Relaxed structures from a DFT study of the etch step (*N)2(*NH)HfF + H2O(g) → (*N)2HfF(OH)···*NH2 (H2O adding across the Hf-N back bond (to *NH); Hf in place of the reacting Si atom; the site also has a dative bond to *NH) on β-Si3N4(0001) with 6.0 NH2 and 6.0 NH per nm²

They can include metastable forms, forms that only their symmetry keeps from distorting, and reference structures, such as a clean host or a free molecule. Many lattices were held, and may come from another functional. Learned potentials proposed many of the starting structures, and made any amorphous part.

A slab (1 F, 43 H, 1 Hf, 68 N and 44 Si atoms), relaxed in r2SCAN+rVV10 with the first 60 atoms held:
157
Lattice="13.1581 0 0 -6.5791 11.3953 0 0 0 25" pbc="T T F"
H 10.907 0.976 6
H 6.859 1.361 6
H 1.971 1.461 6
H 4.328 4.775 6
H 0.28 5.159 6
H 8.55 5.26 6
H -2.251 8.573 6
H 6.859 8.958 6
H 1.971 9.058 6
H 4.546 1.866 6.36
H -0.657 2.727 6.36
H 9.269 3.005 6.359
H -2.033 5.664 6.36
H 5.922 6.525 6.36
H 2.689 6.803 6.359
H 4.546 9.463 6.36
H -0.657 10.323 6.36
H -3.89 10.602 6.359
N 8.772 0 7.197
Si 10.487 0.212 7.197
Si 7.731 1.379 7.197
Si 1.52 2.207 7.197
N -0.203 2.392 7.197
N 4.609 2.426 7.197
N 8.752 2.779 7.197
N 2.193 3.798 7.197
Si 3.908 4.011 7.197
Si 1.152 5.177 7.197
Si 8.099 6.006 7.197
N -1.97 6.225 7.197
N 6.376 6.191 7.197
N 2.173 6.577 7.197
N -4.386 7.597 7.197
Si -2.672 7.809 7.197
Si 7.731 8.975 7.197
Si 1.52 9.804 7.197
N -0.203 9.989 7.197
N 4.609 10.023 7.197
N -4.406 10.375 7.197
N 4.386 0 8.649
N 10.985 1.02 8.649
N 1.97 1.372 8.649
N 6.783 1.406 8.649
Si 5.059 1.591 8.649
Si -1.152 2.42 8.649
Si 9.251 3.586 8.649
N -2.193 3.799 8.649
N 4.406 4.818 8.649
N 0.203 5.205 8.649
N 8.549 5.171 8.649
Si -1.52 5.389 8.649
Si 5.427 6.218 8.649
Si 2.672 7.384 8.649
N 4.386 7.597 8.649
N -2.173 8.617 8.649
N 1.97 8.969 8.649
N 6.782 9.003 8.649
Si 5.059 9.188 8.649
Si -1.152 10.017 8.649
Si -3.908 11.183 8.649
N 8.765 0.02 10.14
Si 10.491 0.214 10.108
Si 7.726 1.41 10.113
Si 1.51 2.207 10.095
N -0.219 2.397 10.106
N 4.61 2.413 10.1
N 8.755 2.808 10.105
N 2.197 3.804 10.145
Si 3.914 4.004 10.11
Si 1.159 5.191 10.114
Si 8.084 5.996 10.102
N -1.952 6.211 10.098
N 6.36 6.191 10.094
N 2.183 6.596 10.1
N 8.771 7.579 10.132
Si -2.667 7.791 10.097
Si 7.737 8.961 10.094
Si 1.517 9.817 10.096
N -0.206 9.981 10.085
N 4.611 10.018 10.091
N -4.358 10.314 10.057
N 2.013 1.292 11.418
Si 5.034 1.562 11.549
N -2.17 8.601 11.548
Si -1.14 9.98 11.541
Si -3.876 11.149 11.476
N 10.984 1.013 11.565
N 6.767 1.457 11.579
Si -1.137 2.406 11.595
Si 9.263 3.619 11.565
N 4.434 4.794 11.575
N 0.231 5.223 11.58
N 8.54 5.192 11.566
Si -1.49 5.391 11.566
Si 5.421 6.219 11.557
Si 2.67 7.421 11.554
N 4.392 7.61 11.641
N 1.962 8.996 11.553
N 6.804 9.057 11.557
Si 5.078 9.202 11.555
N -2.168 11.353 11.614
N -2.177 3.804 11.661
N 4.34 2.352 12.94
N 8.756 2.75 12.949
N -2.024 6.27 12.934
N 6.441 6.276 12.924
N 2.165 6.583 12.95
N -0.151 10.003 12.933
N 4.554 10.064 12.936
Si 10.466 0.24 13.027
Si 7.726 1.392 13.022
N -0.17 2.359 13.013
Si 8.135 6.071 13.008
Si -2.671 7.845 13.02
Si 7.724 9.044 13.029
Si 1.543 9.815 13.021
N -4.435 10.468 12.968
Si 3.919 4.052 13.059
Si 1.154 5.199 13.06
N 8.752 0.018 13.183
N -4.381 7.675 13.17
Hf 1.794 1.923 13.337
N 2.244 3.913 13.316
H 9.523 2.673 13.621
H -2.425 5.641 13.63
H 2.919 6.558 13.635
H 6.1 6.962 13.599
H 4.168 9.426 13.632
H -0.559 10.608 13.641
H -0.513 3.077 13.659
H -3.677 10.387 13.651
H 4.756 1.943 13.777
N 6.715 1.432 14.442
N 4.568 4.811 14.448
N 0.124 5.144 14.444
N 8.693 5.247 14.419
N -2.233 8.747 14.425
N 2.099 9.006 14.441
N 6.728 8.955 14.436
N 10.861 1.126 14.455
H 8.44 4.274 14.527
H 5.529 5.115 14.494
H 11.831 1.353 14.625
H -0.556 5.878 14.575
H 1.775 8.063 14.604
H -1.252 8.881 14.624
H 6.082 9.721 14.574
H 6.436 2.359 14.748
F 2.157 1.237 15.137
H 7.117 0.947 15.235
H 10.396 0.805 15.293
H 4.159 4.577 15.34
H 0.593 4.901 15.306
H 8.615 5.759 15.287
H -2.747 8.499 15.26
H 7.255 8.784 15.284
H 2.081 9.561 15.286

A slab (1 F, 45 H, 1 Hf, 68 N, 1 O and 44 Si atoms), relaxed in r2SCAN+rVV10 with the first 60 atoms held:
160
Lattice="13.1581 0 0 -6.5791 11.3953 0 0 0 25" pbc="T T F"
H 10.907 0.976 6
H 6.859 1.361 6
H 1.971 1.461 6
H 4.328 4.775 6
H 0.28 5.159 6
H 8.55 5.26 6
H -2.251 8.573 6
H 6.859 8.958 6
H 1.971 9.058 6
H 4.546 1.866 6.36
H -0.657 2.727 6.36
H 9.269 3.005 6.359
H -2.033 5.664 6.36
H 5.922 6.525 6.36
H 2.689 6.803 6.359
H 4.546 9.463 6.36
H -0.657 10.323 6.36
H -3.89 10.602 6.359
N 8.772 0 7.197
Si 10.487 0.212 7.197
Si 7.731 1.379 7.197
Si 1.52 2.207 7.197
N -0.203 2.392 7.197
N 4.609 2.426 7.197
N 8.752 2.779 7.197
N 2.193 3.798 7.197
Si 3.908 4.011 7.197
Si 1.152 5.177 7.197
Si 8.099 6.006 7.197
N -1.97 6.225 7.197
N 6.376 6.191 7.197
N 2.173 6.577 7.197
N -4.386 7.597 7.197
Si -2.672 7.809 7.197
Si 7.731 8.975 7.197
Si 1.52 9.804 7.197
N -0.203 9.989 7.197
N 4.609 10.023 7.197
N -4.406 10.375 7.197
N 4.386 0 8.649
N 10.985 1.02 8.649
N 1.97 1.372 8.649
N 6.783 1.406 8.649
Si 5.059 1.591 8.649
Si -1.152 2.42 8.649
Si 9.251 3.586 8.649
N -2.193 3.799 8.649
N 4.406 4.818 8.649
N 0.203 5.205 8.649
N 8.549 5.171 8.649
Si -1.52 5.389 8.649
Si 5.427 6.218 8.649
Si 2.672 7.384 8.649
N 4.386 7.597 8.649
N -2.173 8.617 8.649
N 1.97 8.969 8.649
N 6.782 9.003 8.649
Si 5.059 9.188 8.649
Si -1.152 10.017 8.649
Si -3.908 11.183 8.649
N 8.779 0.003 10.133
Si 10.5 0.206 10.104
Si 7.74 1.391 10.101
Si 1.502 2.203 10.115
N -0.227 2.403 10.105
N 4.627 2.418 10.095
N 8.749 2.803 10.1
N 2.194 3.795 10.14
Si 3.909 3.999 10.109
Si 1.157 5.181 10.11
Si 8.079 6.005 10.099
N -1.952 6.222 10.094
N 6.355 6.191 10.098
N 2.18 6.588 10.094
N 8.767 7.588 10.134
Si -2.669 7.799 10.099
Si 7.736 8.974 10.099
Si 1.515 9.805 10.099
N -0.208 9.98 10.088
N 4.619 10.012 10.097
N -4.359 10.33 10.068
N 1.964 1.298 11.476
Si 5.081 1.586 11.548
Si -1.145 9.996 11.546
Si -3.867 11.174 11.486
N 10.996 1.01 11.562
N 6.801 1.41 11.556
Si -1.164 2.439 11.581
Si 9.236 3.626 11.552
N 10.946 3.825 11.633
N 4.396 4.799 11.571
N 0.223 5.206 11.571
N 8.527 5.202 11.564
Si -1.496 5.399 11.556
Si 5.404 6.2 11.555
Si 2.665 7.391 11.556
N -2.178 8.614 11.551
N 1.958 8.971 11.553
N 6.806 9.065 11.572
Si 5.076 9.19 11.559
N -2.162 11.384 11.623
N 4.388 7.601 11.65
N 4.548 2.44 12.919
N 8.724 2.744 12.93
N 6.431 6.249 12.923
N -2.024 6.276 12.929
N 2.177 6.514 12.938
N -0.156 9.998 12.939
Si 10.463 0.231 13.008
Si 7.719 1.363 13.021
N -0.271 2.471 13.021
Si 1.164 5.124 13.045
Si 8.125 6.068 13.009
Si -2.668 7.852 13.024
Si 7.743 9.043 13.035
Si 1.535 9.798 13.013
N 4.545 10.044 12.952
N -4.412 10.463 12.97
Si 3.882 4.017 13.05
N -4.382 7.666 13.183
N 2.184 11.391 13.178
N 2.205 3.795 13.312
Hf 1.629 1.781 13.434
H -0.51 3.301 13.571
H -2.387 5.643 13.639
H 2.944 6.467 13.611
H 4.027 9.414 13.573
H -3.642 10.379 13.641
H -0.513 10.668 13.62
H 4.358 1.839 13.72
H 9.384 2.854 13.691
H 6.002 6.798 13.66
H 11.383 1.955 14.349
N 6.743 1.301 14.44
N 4.434 4.892 14.444
N 0.118 5.128 14.429
N 8.658 5.233 14.432
N -2.243 8.754 14.426
N 2.118 8.966 14.413
H 5.874 9.445 14.434
N 10.972 1.035 14.476
H 1.822 8.006 14.532
N 6.835 9.131 14.507
H 8.236 4.333 14.616
H 5.433 4.987 14.568
H -0.496 5.921 14.553
H -1.272 8.953 14.616
H 6.104 2.05 14.66
H 12.607 0.624 14.823
O 0.446 0.588 14.934
F 2.963 1.36 14.872
H -5.91 11.032 15.008
H 10.276 1.035 15.211
H 6.937 8.372 15.165
H 7.182 0.931 15.272
H 3.994 4.562 15.295
H 0.588 4.884 15.292
H 8.691 5.796 15.271
H -2.768 8.556 15.265
H 2.056 9.487 15.278

A slab (1 F, 45 H, 1 Hf, 68 N, 1 O and 44 Si atoms), relaxed in r2SCAN+rVV10 with the first 60 atoms held:
160
Lattice="13.1581 0 0 -6.5791 11.3953 0 0 0 25" pbc="T T F"
H 10.907 0.976 6
H 6.859 1.361 6
H 1.971 1.461 6
H 4.328 4.775 6
H 0.28 5.159 6
H 8.55 5.26 6
H -2.251 8.573 6
H 6.859 8.958 6
H 1.971 9.058 6
H 4.546 1.866 6.36
H -0.657 2.727 6.36
H 9.269 3.005 6.359
H -2.033 5.664 6.36
H 5.922 6.525 6.36
H 2.689 6.803 6.359
H 4.546 9.463 6.36
H -0.657 10.323 6.36
H -3.89 10.602 6.359
N 8.772 0 7.197
Si 10.487 0.212 7.197
Si 7.731 1.379 7.197
Si 1.52 2.207 7.197
N -0.203 2.392 7.197
N 4.609 2.426 7.197
N 8.752 2.779 7.197
N 2.193 3.798 7.197
Si 3.908 4.011 7.197
Si 1.152 5.177 7.197
Si 8.099 6.006 7.197
N -1.97 6.225 7.197
N 6.376 6.191 7.197
N 2.173 6.577 7.197
N -4.386 7.597 7.197
Si -2.672 7.809 7.197
Si 7.731 8.975 7.197
Si 1.52 9.804 7.197
N -0.203 9.989 7.197
N 4.609 10.023 7.197
N -4.406 10.375 7.197
N 4.386 0 8.649
N 10.985 1.02 8.649
N 1.97 1.372 8.649
N 6.783 1.406 8.649
Si 5.059 1.591 8.649
Si -1.152 2.42 8.649
Si 9.251 3.586 8.649
N -2.193 3.799 8.649
N 4.406 4.818 8.649
N 0.203 5.205 8.649
N 8.549 5.171 8.649
Si -1.52 5.389 8.649
Si 5.427 6.218 8.649
Si 2.672 7.384 8.649
N 4.386 7.597 8.649
N -2.173 8.617 8.649
N 1.97 8.969 8.649
N 6.782 9.003 8.649
Si 5.059 9.188 8.649
Si -1.152 10.017 8.649
Si -3.908 11.183 8.649
N 8.779 0.002 10.132
Si 10.5 0.205 10.103
Si 7.74 1.39 10.101
Si 1.502 2.203 10.115
N -0.227 2.401 10.105
N 4.625 2.417 10.095
N 8.75 2.801 10.1
N 2.193 3.795 10.14
Si 3.909 3.999 10.108
Si 1.157 5.181 10.11
Si 8.08 6.005 10.099
N -1.952 6.223 10.093
N 6.355 6.191 10.098
N 2.179 6.588 10.093
N 8.767 7.589 10.134
Si -2.669 7.8 10.099
Si 7.736 8.974 10.099
Si 1.515 9.805 10.099
N -0.208 9.98 10.088
N 4.621 10.012 10.097
N -4.359 10.331 10.068
N 1.964 1.299 11.477
Si 5.082 1.586 11.548
Si -1.145 9.997 11.546
Si -3.868 11.175 11.486
N 10.996 1.01 11.562
N 6.802 1.41 11.556
Si -1.164 2.438 11.581
Si 9.236 3.625 11.552
N 10.945 3.825 11.632
N 4.395 4.799 11.571
N 0.222 5.206 11.571
N 8.528 5.202 11.563
Si -1.496 5.398 11.556
Si 5.403 6.2 11.555
Si 2.664 7.391 11.556
N -2.178 8.614 11.55
N 1.957 8.971 11.553
N 6.806 9.064 11.572
Si 5.076 9.19 11.56
N -2.163 11.384 11.624
N 4.388 7.601 11.651
N 4.553 2.444 12.92
N 8.722 2.745 12.931
N 6.431 6.246 12.923
N -2.024 6.276 12.929
N 2.177 6.514 12.938
N -0.157 9.998 12.939
Si 10.463 0.23 13.008
Si 7.718 1.363 13.021
N -0.273 2.469 13.022
Si 3.882 4.018 13.05
Si 1.164 5.123 13.044
Si 8.124 6.067 13.009
Si -2.669 7.851 13.024
Si 7.743 9.042 13.035
Si 1.534 9.798 13.012
N 4.545 10.043 12.952
N -4.415 10.463 12.97
N -4.382 7.665 13.181
N 2.184 11.391 13.177
N 2.205 3.794 13.312
Hf 1.626 1.781 13.435
H -0.512 3.298 13.574
H -2.391 5.643 13.637
H 2.942 6.469 13.612
H 4.028 9.413 13.574
H -3.644 10.379 13.641
H -0.513 10.671 13.618
H 4.359 1.842 13.719
H 9.381 2.855 13.692
H 5.997 6.782 13.666
N 6.745 1.299 14.442
H 11.378 1.954 14.356
N 4.431 4.894 14.445
N 0.118 5.129 14.429
N 8.659 5.236 14.433
N -2.245 8.754 14.425
N 2.116 8.967 14.413
H 5.877 9.448 14.434
N 10.972 1.031 14.478
H -0.499 5.921 14.549
H 1.818 8.007 14.531
N 6.838 9.13 14.51
H 8.239 4.336 14.624
H 5.43 4.977 14.577
H -1.276 8.959 14.615
H 6.104 2.045 14.666
H 12.607 0.624 14.825
O 0.445 0.591 14.938
F 2.965 1.36 14.869
H -5.907 11.035 15.016
H 10.277 1.023 15.215
H 6.929 8.36 15.157
H 7.177 0.916 15.27
H 3.984 4.564 15.293
H 0.592 4.895 15.292
H 8.694 5.804 15.27
H -2.771 8.557 15.265
H 2.051 9.488 15.278

A slab (1 F, 45 H, 1 Hf, 68 N, 1 O and 44 Si atoms), relaxed in r2SCAN+rVV10 with the first 60 atoms held:
160
Lattice="13.1581 0 0 -6.5791 11.3953 0 0 0 25" pbc="T T F"
H 10.907 0.976 6
H 6.859 1.361 6
H 1.971 1.461 6
H 4.328 4.775 6
H 0.28 5.159 6
H 8.55 5.26 6
H -2.251 8.573 6
H 6.859 8.958 6
H 1.971 9.058 6
H 4.546 1.866 6.36
H -0.657 2.727 6.36
H 9.269 3.005 6.359
H -2.033 5.664 6.36
H 5.922 6.525 6.36
H 2.689 6.803 6.359
H 4.546 9.463 6.36
H -0.657 10.323 6.36
H -3.89 10.602 6.359
N 8.772 0 7.197
Si 10.487 0.212 7.197
Si 7.731 1.379 7.197
Si 1.52 2.207 7.197
N -0.203 2.392 7.197
N 4.609 2.426 7.197
N 8.752 2.779 7.197
N 2.193 3.798 7.197
Si 3.908 4.011 7.197
Si 1.152 5.177 7.197
Si 8.099 6.006 7.197
N -1.97 6.225 7.197
N 6.376 6.191 7.197
N 2.173 6.577 7.197
N -4.386 7.597 7.197
Si -2.672 7.809 7.197
Si 7.731 8.975 7.197
Si 1.52 9.804 7.197
N -0.203 9.989 7.197
N 4.609 10.023 7.197
N -4.406 10.375 7.197
N 4.386 0 8.649
N 10.985 1.02 8.649
N 1.97 1.372 8.649
N 6.783 1.406 8.649
Si 5.059 1.591 8.649
Si -1.152 2.42 8.649
Si 9.251 3.586 8.649
N -2.193 3.799 8.649
N 4.406 4.818 8.649
N 0.203 5.205 8.649
N 8.549 5.171 8.649
Si -1.52 5.389 8.649
Si 5.427 6.218 8.649
Si 2.672 7.384 8.649
N 4.386 7.597 8.649
N -2.173 8.617 8.649
N 1.97 8.969 8.649
N 6.782 9.003 8.649
Si 5.059 9.188 8.649
Si -1.152 10.017 8.649
Si -3.908 11.183 8.649
N 8.771 0.007 10.129
Si 10.493 0.208 10.105
Si 7.738 1.4 10.104
Si 1.505 2.206 10.108
N -0.223 2.394 10.106
N 4.621 2.418 10.094
N 8.753 2.807 10.103
N 2.193 3.798 10.139
Si 3.909 4.001 10.107
Si 1.156 5.184 10.112
Si 8.082 6 10.103
N -1.955 6.216 10.097
N 6.357 6.193 10.098
N 2.178 6.591 10.095
N 8.766 7.587 10.139
Si -2.669 7.795 10.099
Si 7.736 8.973 10.098
Si 1.515 9.808 10.096
N -0.208 9.976 10.086
N 4.615 10.013 10.093
N -4.358 10.328 10.065
N 1.986 1.303 11.461
Si 5.074 1.582 11.542
Si -1.141 9.99 11.543
Si -3.859 11.175 11.475
N 10.982 1.006 11.561
N 6.795 1.433 11.56
Si -1.154 2.412 11.587
Si 9.247 3.62 11.566
N 4.403 4.799 11.571
N 0.221 5.208 11.573
N 8.532 5.199 11.571
Si -1.497 5.388 11.562
Si 5.405 6.206 11.553
Si 2.66 7.398 11.556
N 4.385 7.603 11.647
N -2.178 8.611 11.551
N 1.956 8.978 11.553
N 6.803 9.078 11.571
Si 5.069 9.194 11.555
N -2.155 11.378 11.612
N -2.196 3.808 11.65
N 4.482 2.417 12.908
N -2.034 6.272 12.929
N 6.432 6.261 12.92
N 2.166 6.529 12.939
N -0.159 10.002 12.94
N 4.532 10.042 12.946
Si 10.463 0.24 13.025
Si 7.723 1.379 13.019
N -0.217 2.375 13.007
N 8.746 2.747 12.952
Si 3.888 4.028 13.05
Si 8.126 6.072 13.016
Si -2.672 7.848 13.023
Si 7.746 9.063 13.028
Si 1.533 9.81 13.01
N -4.39 10.474 12.968
Si 1.147 5.14 13.052
N 8.755 0.006 13.17
N -4.39 7.68 13.192
N 2.211 3.83 13.304
Hf 1.699 1.826 13.409
H 9.51 2.68 13.628
H -2.408 5.64 13.636
H 2.923 6.493 13.621
H 4.002 9.415 13.561
H -3.602 10.346 13.613
H -0.516 10.68 13.613
H -0.622 3.02 13.689
H 5.991 6.777 13.673
H 4.465 1.859 13.756
H 5.828 9.471 14.323
N 6.722 1.317 14.432
N 4.474 4.865 14.449
N 0.117 5.134 14.44
N 8.669 5.247 14.428
N -2.238 8.754 14.425
N 2.113 8.98 14.414
N 10.842 1.114 14.463
H 8.412 4.276 14.544
H 1.801 8.026 14.542
N 6.806 9.238 14.484
H 5.476 4.951 14.561
H -0.518 5.909 14.569
H -1.26 8.946 14.587
H 11.813 1.269 14.699
H 6.183 2.135 14.68
H -6.056 10.989 14.942
F 2.948 1.535 15.013
O 0.683 0.562 15.136
H 6.907 8.517 15.185
H 10.332 0.778 15.27
H 7.196 0.959 15.252
H 4.041 4.528 15.3
H 0.591 4.893 15.301
H 8.653 5.759 15.298
H -2.711 8.472 15.274
H 2.056 9.51 15.274
H 1.503 0.587 15.66

A slab (1 F, 45 H, 1 Hf, 68 N, 1 O and 44 Si atoms), relaxed in r2SCAN+rVV10 with the first 60 atoms held:
160
Lattice="13.1581 0 0 -6.5791 11.3953 0 0 0 25" pbc="T T F"
H 10.907 0.976 6
H 6.859 1.361 6
H 1.971 1.461 6
H 4.328 4.775 6
H 0.28 5.159 6
H 8.55 5.26 6
H -2.251 8.573 6
H 6.859 8.958 6
H 1.971 9.058 6
H 4.546 1.866 6.36
H -0.657 2.727 6.36
H 9.269 3.005 6.359
H -2.033 5.664 6.36
H 5.922 6.525 6.36
H 2.689 6.803 6.359
H 4.546 9.463 6.36
H -0.657 10.323 6.36
H -3.89 10.602 6.359
N 8.772 0 7.197
Si 10.487 0.212 7.197
Si 7.731 1.379 7.197
Si 1.52 2.207 7.197
N -0.203 2.392 7.197
N 4.609 2.426 7.197
N 8.752 2.779 7.197
N 2.193 3.798 7.197
Si 3.908 4.011 7.197
Si 1.152 5.177 7.197
Si 8.099 6.006 7.197
N -1.97 6.225 7.197
N 6.376 6.191 7.197
N 2.173 6.577 7.197
N -4.386 7.597 7.197
Si -2.672 7.809 7.197
Si 7.731 8.975 7.197
Si 1.52 9.804 7.197
N -0.203 9.989 7.197
N 4.609 10.023 7.197
N -4.406 10.375 7.197
N 4.386 0 8.649
N 10.985 1.02 8.649
N 1.97 1.372 8.649
N 6.783 1.406 8.649
Si 5.059 1.591 8.649
Si -1.152 2.42 8.649
Si 9.251 3.586 8.649
N -2.193 3.799 8.649
N 4.406 4.818 8.649
N 0.203 5.205 8.649
N 8.549 5.171 8.649
Si -1.52 5.389 8.649
Si 5.427 6.218 8.649
Si 2.672 7.384 8.649
N 4.386 7.597 8.649
N -2.173 8.617 8.649
N 1.97 8.969 8.649
N 6.782 9.003 8.649
Si 5.059 9.188 8.649
Si -1.152 10.017 8.649
Si -3.908 11.183 8.649
N 8.761 0.013 10.131
Si 10.485 0.208 10.1
Si 7.727 1.404 10.109
Si 1.515 2.202 10.115
N -0.216 2.393 10.101
N 4.612 2.413 10.099
N 8.754 2.802 10.101
N 2.197 3.805 10.141
Si 3.914 4.003 10.106
Si 1.16 5.188 10.111
Si 8.088 6.001 10.099
N -1.953 6.208 10.099
N 6.366 6.196 10.088
N 2.179 6.598 10.101
N 8.775 7.584 10.132
Si -2.663 7.792 10.1
Si 7.74 8.968 10.094
Si 1.509 9.814 10.095
N -0.213 9.981 10.09
N 4.613 10.018 10.09
N -4.37 10.336 10.069
N 1.999 1.329 11.478
Si 5.041 1.564 11.55
Si 5.426 6.223 11.547
Si 2.674 7.426 11.548
Si -1.152 9.986 11.549
Si -3.899 11.174 11.5
N 10.967 1.01 11.554
N 6.773 1.443 11.57
Si -1.14 2.391 11.577
Si 9.258 3.61 11.557
N 4.442 4.802 11.56
N 0.226 5.228 11.585
N 8.54 5.185 11.56
Si -1.499 5.38 11.562
N 4.394 7.611 11.635
N -2.16 8.588 11.557
N 1.959 8.995 11.552
N 6.802 9.035 11.553
Si 5.082 9.2 11.55
N -2.181 11.362 11.625
N -2.18 3.794 11.654
N 4.407 2.392 12.93
N 8.75 2.745 12.945
N -2.038 6.239 12.947
N 6.436 6.262 12.922
N -0.155 10.007 12.937
N 4.559 10.06 12.933
Si 10.463 0.232 13.014
Si 7.72 1.384 13.018
N -0.189 2.332 12.991
Si 3.948 4.062 13.044
Si 1.184 5.205 13.034
Si 8.125 6.051 13.005
N 2.186 6.594 12.955
Si -2.672 7.834 13.027
Si 7.724 9.013 13.023
Si 1.538 9.817 13.016
N -4.454 10.425 12.952
N 8.753 0.016 13.179
N -4.38 7.645 13.175
N 2.272 3.929 13.269
Hf 1.795 1.961 13.436
H 9.509 2.683 13.625
H -2.539 5.615 13.586
H 2.972 6.523 13.601
H 6.096 6.943 13.602
H 4.157 9.424 13.623
H -0.551 10.629 13.638
H -0.696 2.853 13.701
H -3.747 10.45 13.687
H 4.646 1.897 13.785
H -0.667 5.758 14.347
N 6.724 1.382 14.442
N 4.533 4.86 14.45
N 8.685 5.218 14.415
N -2.22 8.721 14.43
N 6.722 8.916 14.43
N 2.109 9.012 14.436
N 10.87 1.097 14.464
H 8.401 4.254 14.529
H 5.506 5.109 14.542
N 0.201 5.243 14.501
H 1.823 8.052 14.568
H -1.241 8.889 14.612
H 6.061 9.67 14.561
H 11.857 1.205 14.656
H 6.337 2.271 14.738
F 2.722 0.987 14.889
H 7.149 0.926 15.239
H 0.443 3.713 15.235
H 0.719 5.742 15.221
H 10.377 0.747 15.277
H 4.106 4.568 15.319
H 8.608 5.739 15.279
H -2.728 8.496 15.274
H 7.241 8.743 15.281
H 2.04 9.55 15.289
O 0.906 2.848 15.479
H 0.409 2.391 16.163

A slab (1 F, 45 H, 1 Hf, 68 N, 1 O and 44 Si atoms), relaxed in r2SCAN+rVV10 with the first 60 atoms held:
160
Lattice="13.1581 0 0 -6.5791 11.3953 0 0 0 25" pbc="T T F"
H 10.907 0.976 6
H 6.859 1.361 6
H 1.971 1.461 6
H 4.328 4.775 6
H 0.28 5.159 6
H 8.55 5.26 6
H -2.251 8.573 6
H 6.859 8.958 6
H 1.971 9.058 6
H 4.546 1.866 6.36
H -0.657 2.727 6.36
H 9.269 3.005 6.359
H -2.033 5.664 6.36
H 5.922 6.525 6.36
H 2.689 6.803 6.359
H 4.546 9.463 6.36
H -0.657 10.323 6.36
H -3.89 10.602 6.359
N 8.772 0 7.197
Si 10.487 0.212 7.197
Si 7.731 1.379 7.197
Si 1.52 2.207 7.197
N -0.203 2.392 7.197
N 4.609 2.426 7.197
N 8.752 2.779 7.197
N 2.193 3.798 7.197
Si 3.908 4.011 7.197
Si 1.152 5.177 7.197
Si 8.099 6.006 7.197
N -1.97 6.225 7.197
N 6.376 6.191 7.197
N 2.173 6.577 7.197
N -4.386 7.597 7.197
Si -2.672 7.809 7.197
Si 7.731 8.975 7.197
Si 1.52 9.804 7.197
N -0.203 9.989 7.197
N 4.609 10.023 7.197
N -4.406 10.375 7.197
N 4.386 0 8.649
N 10.985 1.02 8.649
N 1.97 1.372 8.649
N 6.783 1.406 8.649
Si 5.059 1.591 8.649
Si -1.152 2.42 8.649
Si 9.251 3.586 8.649
N -2.193 3.799 8.649
N 4.406 4.818 8.649
N 0.203 5.205 8.649
N 8.549 5.171 8.649
Si -1.52 5.389 8.649
Si 5.427 6.218 8.649
Si 2.672 7.384 8.649
N 4.386 7.597 8.649
N -2.173 8.617 8.649
N 1.97 8.969 8.649
N 6.782 9.003 8.649
Si 5.059 9.188 8.649
Si -1.152 10.017 8.649
Si -3.908 11.183 8.649
N 8.766 0.021 10.139
Si 10.493 0.214 10.109
Si 7.724 1.407 10.113
Si 1.51 2.208 10.095
N -0.219 2.4 10.105
N 4.609 2.411 10.101
N 8.751 2.806 10.104
N 2.197 3.803 10.146
Si 3.915 4.004 10.111
Si 1.161 5.192 10.113
Si 8.083 5.999 10.099
N -1.951 6.211 10.098
N 6.359 6.19 10.093
N 2.185 6.597 10.102
N 8.772 7.578 10.125
Si -2.667 7.791 10.096
Si 7.737 8.959 10.095
Si 1.519 9.818 10.098
N -0.204 9.982 10.085
N 4.615 10.02 10.095
N -4.358 10.313 10.057
N 2.006 1.288 11.419
Si 5.029 1.556 11.55
N -2.168 8.6 11.545
Si -1.136 9.978 11.541
Si -3.88 11.144 11.479
N 10.981 1.021 11.565
N 6.764 1.45 11.578
Si -1.141 2.412 11.589
Si 9.256 3.621 11.556
N 4.434 4.793 11.577
N 0.232 5.221 11.58
N 8.541 5.193 11.56
Si -1.489 5.394 11.566
Si 5.421 6.221 11.558
Si 2.675 7.426 11.556
N 4.396 7.614 11.645
N 1.97 9 11.553
N 6.811 9.047 11.558
Si 5.087 9.208 11.562
N -2.171 11.348 11.616
N -2.183 3.808 11.665
N 4.328 2.343 12.943
N 8.729 2.756 12.941
N -2.016 6.271 12.938
N 6.442 6.271 12.926
N 2.162 6.588 12.95
N -0.141 9.993 12.928
N 4.597 10.093 12.938
Si 10.469 0.243 13.033
Si 7.72 1.379 13.022
N -0.172 2.388 13.009
Si 8.136 6.071 12.999
Si -2.668 7.846 13.017
Si 7.72 9.036 13.041
Si 1.555 9.808 13.031
N -4.447 10.472 12.977
Si 3.919 4.048 13.06
Si 1.159 5.203 13.057
N -4.374 7.668 13.148
N 8.758 0.016 13.181
Hf 1.789 1.919 13.334
N 2.242 3.908 13.316
H 9.47 2.758 13.636
H -0.429 3.191 13.597
H -2.422 5.642 13.63
H 6.101 6.967 13.592
H 2.901 6.589 13.65
H 4.38 9.476 13.716
H -3.686 10.385 13.656
H -0.572 10.547 13.662
H 4.79 1.959 13.77
N 6.719 1.429 14.445
H 11.658 1.74 14.444
N 4.576 4.793 14.449
N 0.124 5.13 14.439
N 8.692 5.244 14.417
N -2.237 8.751 14.423
N 10.908 1.062 14.491
H 5.523 5.139 14.484
N 6.759 8.89 14.459
N 2.091 9.015 14.455
H 8.353 4.302 14.555
H -0.559 5.862 14.573
H -1.258 8.851 14.649
H 1.768 8.085 14.673
H 6.475 2.346 14.801
H 6.346 9.727 14.867
H 10.175 1.322 15.135
H 7.02 0.845 15.214
F 2.037 1.213 15.163
H 7.284 8.442 15.202
H -2.781 8.534 15.248
H 4.159 4.601 15.346
H 0.593 4.888 15.302
H 8.638 5.78 15.273
H 2.243 9.581 15.277
H 12.201 0.226 15.696
H 0.557 0.285 15.982
O 6.322 11.226 16.25
